Relaxed surfaces of Cs2MgGe4 (F-43m)

Miller indices refer to the conventional cell with roughly a = 9.8 Å. A slab's termination, or an adsorbate's site, needn't be the most stable one. Unless it was free, the lattice is the bulk crystal's, which may come from another functional.

A (111) slab (12 Cs, 24 Ge and 6 Mg atoms), relaxed in r2SCAN with the first 18 atoms held:
42
Lattice="6.8347 0 0 0 11.838 0 0 0 33.1215" pbc="T T F"
Cs 0 0 13.771
Cs 3.417 5.919 13.771
Ge 3.417 1.973 15.026
Ge 0 7.892 15.026
Cs 0 3.946 15.166
Cs 3.417 9.865 15.166
Ge 2.164 1.25 17.072
Ge 4.67 1.25 17.072
Ge 3.417 3.42 17.072
Ge 1.253 7.169 17.072
Ge 5.582 7.169 17.072
Ge 0 9.339 17.072
Mg 0 0 17.956
Mg 3.417 5.919 17.956
Cs 0 3.946 19.351
Cs 3.417 9.865 19.351
Ge 0 0 20.607
Ge 3.417 5.919 20.607
Cs 0 7.888 8.52
Ge 3.417 9.75 9.349
Ge 0 4.034 9.446
Cs 0 0.251 9.639
Cs 3.417 5.67 9.769
Ge 3.417 11.283 11.387
Ge 1.245 3.255 11.538
Ge 5.59 3.255 11.538
Ge 2.173 9.12 11.508
Ge 4.662 9.12 11.508
Ge 0 5.404 11.615
Mg 3.417 1.951 12.254
Mg 0 7.909 12.368
Cs 0 7.908 20.574
Cs 3.417 1.958 20.854
Ge 0 1.383 22.73
Ge 2.182 5.21 22.713
Ge 4.653 5.21 22.713
Ge 3.417 7.362 22.696
Ge 1.235 11.101 22.685
Ge 5.6 11.101 22.685
Mg 0 3.896 23.138
Mg 3.417 9.894 23.093
Cs 0 7.912 24.657

A (110) slab (8 Cs, 16 Ge and 4 Mg atoms), relaxed in r2SCAN with the first 12 atoms held:
28
Lattice="6.8347 0 0 0 9.6657 0 0 0 29.1378" pbc="T T F"
Cs 3.417 0 12.86
Mg 0 2.416 12.86
Ge 2.164 3.947 12.86
Ge 4.67 3.947 12.86
Cs 0 7.249 12.86
Ge 3.417 5.719 14.113
Ge 0 0.886 15.025
Cs 3.417 2.416 16.278
Cs 0 4.833 16.278
Mg 3.417 7.249 16.278
Ge 1.253 8.78 16.278
Ge 5.582 8.78 16.278
Ge 0 1.091 8.226
Ge 1.228 8.84 9.323
Ge 5.606 8.84 9.323
Cs 3.417 2.166 9.36
Cs 0 4.92 9.46
Mg 3.417 7.615 9.834
Ge 0 0.807 10.792
Ge 3.417 5.648 11.534
Ge 0 0.815 17.603
Ge 3.417 5.64 18.346
Mg 0 2.782 19.304
Cs 3.417 0.088 19.678
Ge 2.189 4.007 19.814
Ge 4.646 4.007 19.814
Cs 0 6.999 19.778
Ge 3.417 5.924 20.912

A (111) slab (6 Cs, 12 Ge and 3 Mg atoms), relaxed in r2SCAN with the first 9 atoms held:
21
Lattice="6.8347 0 0 -3.4173 5.919 0 0 0 31.8657" pbc="T T F"
Cs 0 3.946 12.515
Ge 0 0 13.771
Cs 3.417 1.973 13.91
Ge 0 1.447 15.816
Ge -2.164 5.196 15.816
Ge 2.164 5.196 15.816
Mg 0 3.946 16.7
Cs 3.417 1.973 18.095
Ge 0 3.946 19.351
Ge 3.417 1.973 8.173
Cs 0 3.946 8.214
Ge 2.172 1.254 10.293
Ge 4.663 1.254 10.293
Ge 3.417 3.411 10.293
Mg 0 0 11.044
Cs 0 0 19.37
Ge -1.245 3.227 21.445
Ge 1.245 3.227 21.445
Ge 0 5.384 21.445
Mg 3.417 1.973 22.13
Cs 0 0 23.519

A (331) slab (10 Cs, 20 Ge and 5 Mg atoms), relaxed in r2SCAN with the first 14 atoms held:
35
Lattice="6.8347 0 0 3.4173 14.8959 0 0 0 27.7813" pbc="T T F"
Ge 5.582 11.682 12.033
Ge 8.088 11.682 12.033
Mg 3.417 10.192 12.385
Ge 6.835 3.711 12.625
Ge 6.835 13.694 12.846
Cs 6.835 7.84 12.939
Cs 3.417 5.488 13.493
Ge 1.253 2.274 14.251
Ge 5.582 2.274 14.251
Mg 3.417 0.784 14.602
Ge 3.417 9.199 14.842
Ge 6.835 4.286 15.064
Cs 3.417 13.328 15.156
Cs 6.835 10.976 15.711
Ge 3.417 7.895 8.3
Cs 6.835 9.454 8.974
Ge 2.185 6.198 9.7
Ge 4.649 6.198 9.7
Ge 6.835 13.131 10.346
Mg 6.835 5.178 10.435
Cs 3.417 2.438 10.686
Ge 3.417 8.045 10.876
Cs 3.417 14.465 11.114
Mg 6.835 6.49 16.365
Ge 2.181 7.822 16.611
Ge 4.653 7.822 16.611
Ge 6.835 14.694 17.08
Cs 3.417 3.887 17.237
Ge 3.417 9.858 17.327
Cs 6.835 1.372 18.055
Mg 3.417 12.118 18.637
Ge 5.608 13.408 18.866
Ge 8.062 13.408 18.866
Ge 3.417 0.623 19.528
Cs 6.835 9.727 19.482

A (311) slab (16 Cs, 32 Ge and 8 Mg atoms), relaxed in r2SCAN with the first 20 atoms held:
56
Lattice="11.838 0 0 3.946 13.0874 0 0 0 28.1101" pbc="T T F"
Ge 3.223 6.167 11.954
Ge 5.196 12.711 11.954
Mg 7.892 4.759 12.561
Mg 9.865 11.303 12.561
Ge 5.393 5.513 13.023
Ge 7.366 12.056 13.023
Cs 9.865 0.595 14.019
Cs 11.838 7.139 14.019
Ge 1.973 0.714 14.091
Ge 3.223 4.858 14.091
Ge 3.946 7.257 14.091
Ge 5.196 11.402 14.091
Cs 5.919 1.785 14.747
Cs 7.892 8.328 14.747
Ge 9.142 4.382 14.869
Ge 11.115 10.926 14.869
Mg 1.973 2.974 15.476
Mg 3.946 9.518 15.476
Ge 11.312 3.728 15.937
Ge 13.285 10.272 15.937
Ge 2.277 4.484 7.725
Cs 9.733 4.263 8.198
Cs 10.652 11.062 8.257
Ge 1.269 2.917 8.912
Ge 8.905 7.874 9.048
Ge 7.031 1.62 9.06
Cs 5.821 5.262 9.067
Ge 9.201 0.548 9.746
Mg 13.365 5.89 9.934
Ge 11.265 7.46 9.878
Mg 11.748 0.868 10.094
Ge 7.199 0.177 11.21
Ge 8.168 2.446 11.184
Ge 9.264 6.583 11.209
Cs 6.077 9.034 11.215
Ge 9.802 8.99 11.207
Cs 4.061 2.188 11.252
Cs 13.706 10.14 11.806
Cs 11.733 3.677 12.325
Ge 9.163 3.043 17.046
Ge 11.879 12.025 17.036
Ge 9.863 5.439 17.069
Ge 11.144 9.653 17.064
Cs 6.005 5.132 17.196
Cs 8.095 12.041 17.197
Ge 5.58 9.027 17.541
Ge 3.225 2.619 17.667
Cs 2.216 6.705 17.785
Cs 4.05 12.838 17.766
Mg 9.489 7.866 18.002
Mg 7.403 1.32 18.088
Ge 7.135 8.547 19.009
Ge 5.186 2.016 19.163
Ge 2.892 1.327 19.83
Cs 11.914 3.533 19.796
Ge 3.649 3.851 19.845
